Relaxed structures: P-3m1 TiSe2(0001) on Fm-3m NaCl(100)

15 cells of TiSe2(0001) on 10 of NaCl(100), with [25-70] along [01-2]; the film is strained by −1.0% and −4.7% in the plane and +2.3% along its normal. The learned potential PET-MAD placed the film on the substrate, for up to three pairs of terminations. DFT then relaxed up to 6 Å on each side of the interface, with the rest of the substrate held and the rest of the film rigid, and the same atoms of each slab alone.

The interface (70 Cl, 70 Na, 60 Se and 30 Ti atoms), relaxed in r2SCAN+rVV10:
230
Lattice="3.9255 11.7764 0 -11.7764 3.9255 0 0 0 43.2" pbc="T T F"
Cl -1.96 1.96 6.991
Cl -9.811 5.886 6.991
Cl -5.885 5.886 6.991
Cl -1.96 5.886 6.991
Cl -9.811 9.811 6.991
Cl -5.885 9.811 6.991
Cl -1.96 9.811 6.991
Cl 1.965 9.811 6.991
Cl -5.885 13.737 6.991
Cl -1.96 13.737 6.991
Na -11.773 3.924 7.097
Na -7.848 3.924 7.097
Na -3.922 3.925 7.097
Na 0.003 3.925 7.097
Na -7.848 7.85 7.097
Na -3.922 7.85 7.097
Na 0.003 7.85 7.097
Na -7.848 11.775 7.097
Na -3.922 11.775 7.097
Na 0.003 11.775 7.097
Na -5.877 1.968 9.805
Na -1.952 1.968 9.805
Cl -11.774 3.925 9.836
Cl -7.848 3.925 9.836
Cl -3.923 3.925 9.836
Cl 0.002 3.925 9.836
Na -9.803 5.893 9.805
Na -5.877 5.893 9.805
Na -1.952 5.893 9.805
Cl -7.848 7.85 9.836
Cl -3.923 7.85 9.836
Cl 0.003 7.85 9.836
Na -9.803 9.819 9.805
Na -5.877 9.819 9.805
Na -1.952 9.819 9.805
Na 1.974 9.819 9.805
Cl -7.848 11.776 9.836
Cl -3.923 11.776 9.836
Cl 0.002 11.776 9.836
Na -5.877 13.744 9.805
Na 0 0 12.603
Cl -5.888 1.963 12.603
Cl -1.963 1.963 12.603
Na -7.851 3.925 12.603
Na -3.925 3.925 12.603
Na 0 3.925 12.603
Cl -9.814 5.888 12.603
Cl -5.888 5.888 12.603
Cl -1.963 5.888 12.603
Cl 1.963 5.888 12.603
Na -7.851 7.851 12.603
Na -3.925 7.851 12.603
Na 0 7.851 12.603
Cl -5.888 9.814 12.603
Cl -1.963 9.814 12.603
Cl 1.963 9.814 12.603
Na -7.851 11.776 12.603
Na -3.925 11.776 12.603
Na 0 11.776 12.603
Cl -5.888 13.739 12.603
Cl 0 0 15.379
Na -5.888 1.963 15.379
Na -1.963 1.963 15.379
Cl -7.851 3.925 15.379
Cl -3.925 3.925 15.379
Cl 0 3.925 15.379
Na -9.814 5.888 15.379
Na -5.888 5.888 15.379
Na -1.963 5.888 15.379
Na 1.963 5.888 15.379
Cl -7.851 7.851 15.379
Cl -3.925 7.851 15.379
Cl 0 7.851 15.379
Na -5.888 9.814 15.379
Na -1.963 9.814 15.379
Na 1.963 9.814 15.379
Cl -7.851 11.776 15.379
Cl -3.925 11.776 15.379
Cl 0 11.776 15.379
Na -5.888 13.739 15.379
Na 0 0 18.154
Cl -5.888 1.963 18.154
Cl -1.963 1.963 18.154
Na -7.851 3.925 18.154
Na -3.925 3.925 18.154
Na 0 3.925 18.154
Cl -9.814 5.888 18.154
Cl -5.888 5.888 18.154
Cl -1.963 5.888 18.154
Cl 1.963 5.888 18.154
Na -7.851 7.851 18.154
Na -3.925 7.851 18.154
Na 0 7.851 18.154
Cl -5.888 9.814 18.154
Cl -1.963 9.814 18.154
Cl 1.963 9.814 18.154
Na -7.851 11.776 18.154
Na -3.925 11.776 18.154
Na 0 11.776 18.154
Cl -5.888 13.739 18.154
Na -5.888 1.962 20.946
Na -1.963 1.96 20.935
Cl -7.849 3.923 20.927
Cl -3.923 3.924 20.928
Cl 0.002 3.926 20.927
Na -9.812 5.887 20.922
Na -5.885 5.888 20.921
Na -1.959 5.891 20.933
Cl -7.849 7.854 20.927
Cl -3.923 7.855 20.931
Cl 0.003 7.855 20.934
Na -9.81 9.818 20.944
Na -5.888 9.818 20.948
Na -1.963 9.817 20.945
Na 1.962 9.817 20.944
Cl -7.849 11.78 20.938
Cl -3.927 11.779 20.937
Cl -0.003 11.777 20.933
Cl 3.925 11.775 20.929
Na -5.888 13.74 20.947
Cl -1.98 1.955 23.725
Na -7.852 3.92 23.677
Na -3.923 3.919 23.677
Na 0.005 3.925 23.671
Cl -9.819 5.881 23.695
Cl -5.874 5.885 23.691
Cl -1.937 5.89 23.718
Na -7.845 7.857 23.673
Na -3.919 7.86 23.683
Na 0.006 7.862 23.688
Cl -9.798 9.819 23.746
Cl -1.97 9.822 23.746
Cl 1.96 9.825 23.747
Na -7.849 11.788 23.697
Na -3.931 11.782 23.695
Na -0.01 11.776 23.689
Na 3.919 11.774 23.681
Cl -5.89 9.82 23.756
Cl -5.89 13.747 23.758
Cl -1.975 13.737 23.757
Se -4.571 2.886 27.025
Se -7.976 3.143 27.005
Se 2.488 8.338 27.005
Se -0.914 8.598 27.015
Se -4.315 8.86 27.024
Se -7.722 9.127 27.036
Se 0.921 11.505 26.992
Se -2.482 11.754 26.992
Se -5.886 12.007 26.997
Se -7.453 15.176 26.996
Se -1.169 2.626 27.053
Se 0.649 5.471 27.054
Se -2.754 5.742 27.072
Se -6.152 6.015 27.08
Se -9.547 6.286 27.074
Ti -4.129 12.918 28.54
Ti -1.25 0.619 28.567
Ti 0.584 3.493 28.638
Ti -2.816 3.756 28.622
Ti -6.217 4.022 28.603
Ti -9.621 4.287 28.586
Ti -0.995 6.625 28.616
Ti -4.395 6.893 28.634
Ti -7.793 7.157 28.642
Ti 0.838 9.507 28.554
Ti -2.562 9.774 28.571
Ti -5.964 10.036 28.579
Ti -9.368 10.295 28.598
Ti -0.726 12.66 28.553
Ti -7.534 13.178 28.55
Se -2.898 1.727 30.138
Se 0.781 7.518 30.146
Se 2.609 10.377 30.111
Se -0.789 10.645 30.113
Se -4.192 10.911 30.118
Se -7.593 11.175 30.13
Se -2.372 13.767 30.122
Se -5.769 14.033 30.113
Se -1.06 4.629 30.187
Se -4.465 4.877 30.179
Se -7.869 5.13 30.168
Se -11.273 5.39 30.155
Se -2.621 7.784 30.163
Se -6.025 8.045 30.177
Se -9.43 8.302 30.186
Se -1.067 2.653 33.269
Se -4.469 2.915 33.269
Se -7.871 3.177 33.269
Se 0.765 5.532 33.269
Se -2.637 5.794 33.269
Se -6.039 6.055 33.269
Se -9.442 6.317 33.269
Se 2.596 8.411 33.269
Se -0.805 8.672 33.269
Se -4.208 8.934 33.269
Se -7.61 9.196 33.269
Se 1.026 11.551 33.269
Se -2.376 11.813 33.269
Se -5.778 12.074 33.269
Se -7.348 15.215 33.269
Ti -1.144 0.641 34.827
Ti 0.688 3.52 34.827
Ti -2.714 3.782 34.827
Ti -6.116 4.043 34.827
Ti -9.518 4.305 34.827
Ti -0.882 6.66 34.827
Ti -4.284 6.922 34.827
Ti -7.686 7.184 34.827
Ti 0.95 9.539 34.827
Ti -2.452 9.801 34.827
Ti -5.854 10.062 34.827
Ti -9.256 10.324 34.827
Ti -0.62 12.679 34.827
Ti -4.022 12.941 34.827
Ti -7.424 13.203 34.827
Se -2.777 1.796 36.385
Se -0.946 4.674 36.385
Se -4.348 4.936 36.385
Se -7.75 5.198 36.385
Se -11.152 5.459 36.385
Se 0.886 7.553 36.385
Se -2.516 7.814 36.385
Se -5.918 8.076 36.385
Se -9.32 8.338 36.385
Se 2.718 10.432 36.385
Se -0.684 10.693 36.385
Se -4.086 10.955 36.385
Se -7.488 11.217 36.385
Se -2.254 13.834 36.385
Se -5.656 14.095 36.385

The strained slab of P-3m1 TiSe2(0001) alone (60 Se and 30 Ti atoms), relaxed in r2SCAN+rVV10:
90
Lattice="3.9255 11.7764 0 -11.7764 3.9255 0 0 0 22.4" pbc="T T F"
Se -1.199 2.602 6.494
Se -4.601 2.863 6.494
Se -8.003 3.125 6.495
Se 0.633 5.48 6.494
Se -2.769 5.742 6.494
Se -6.171 6.004 6.494
Se -9.573 6.265 6.494
Se 2.465 8.359 6.494
Se -0.937 8.621 6.494
Se -4.339 8.882 6.494
Se -7.741 9.144 6.495
Se 0.895 11.499 6.495
Se -2.507 11.761 6.494
Se -5.909 12.023 6.494
Se -7.48 15.163 6.494
Ti -1.271 0.6 8.058
Ti 0.56 3.48 8.058
Ti -2.841 3.742 8.058
Ti -6.243 4.004 8.058
Ti -9.645 4.265 8.058
Ti -1.009 6.62 8.058
Ti -4.411 6.882 8.058
Ti -7.813 7.144 8.059
Ti 0.823 9.498 8.059
Ti -2.579 9.761 8.059
Ti -5.981 10.023 8.059
Ti -9.383 10.283 8.058
Ti -0.747 12.639 8.059
Ti -4.149 12.901 8.059
Ti -7.551 13.162 8.058
Se 0.489 1.483 9.614
Se -2.913 1.745 9.614
Se -1.081 4.623 9.614
Se -4.483 4.885 9.614
Se -7.885 5.147 9.614
Se 0.751 7.502 9.614
Se -2.651 7.763 9.614
Se -6.053 8.025 9.614
Se -9.456 8.287 9.614
Se 2.583 10.381 9.614
Se -0.82 10.642 9.615
Se -4.222 10.904 9.614
Se -7.624 11.166 9.614
Se -2.39 13.783 9.614
Se -5.792 14.044 9.615
Se -1.154 2.627 12.676
Se -4.556 2.889 12.676
Se -7.958 3.151 12.676
Se 0.678 5.506 12.676
Se -2.724 5.768 12.676
Se -6.126 6.029 12.676
Se -9.528 6.291 12.676
Se 2.51 8.385 12.676
Se -0.892 8.646 12.676
Se -4.294 8.908 12.676
Se -7.696 9.17 12.676
Se 0.94 11.525 12.676
Se -2.462 11.787 12.676
Se -5.864 12.048 12.676
Se -7.435 15.189 12.676
Ti -1.23 0.615 14.234
Ti 0.602 3.494 14.234
Ti -2.8 3.756 14.234
Ti -6.203 4.017 14.234
Ti -9.605 4.279 14.234
Ti -0.969 6.634 14.234
Ti -4.371 6.896 14.234
Ti -7.773 7.158 14.234
Ti 0.863 9.513 14.234
Ti -2.539 9.775 14.234
Ti -5.941 10.036 14.234
Ti -9.343 10.298 14.234
Ti -0.707 12.653 14.234
Ti -4.109 12.915 14.234
Ti -7.511 13.177 14.234
Se -2.864 1.769 15.792
Se -1.032 4.648 15.792
Se -4.434 4.91 15.792
Se -7.836 5.171 15.792
Se -11.238 5.433 15.792
Se 0.8 7.527 15.792
Se -2.602 7.788 15.792
Se -6.004 8.05 15.792
Se -9.406 8.312 15.792
Se 2.632 10.405 15.792
Se -0.771 10.667 15.792
Se -4.173 10.929 15.792
Se -7.575 11.191 15.792
Se -2.341 13.807 15.792
Se -5.743 14.069 15.792
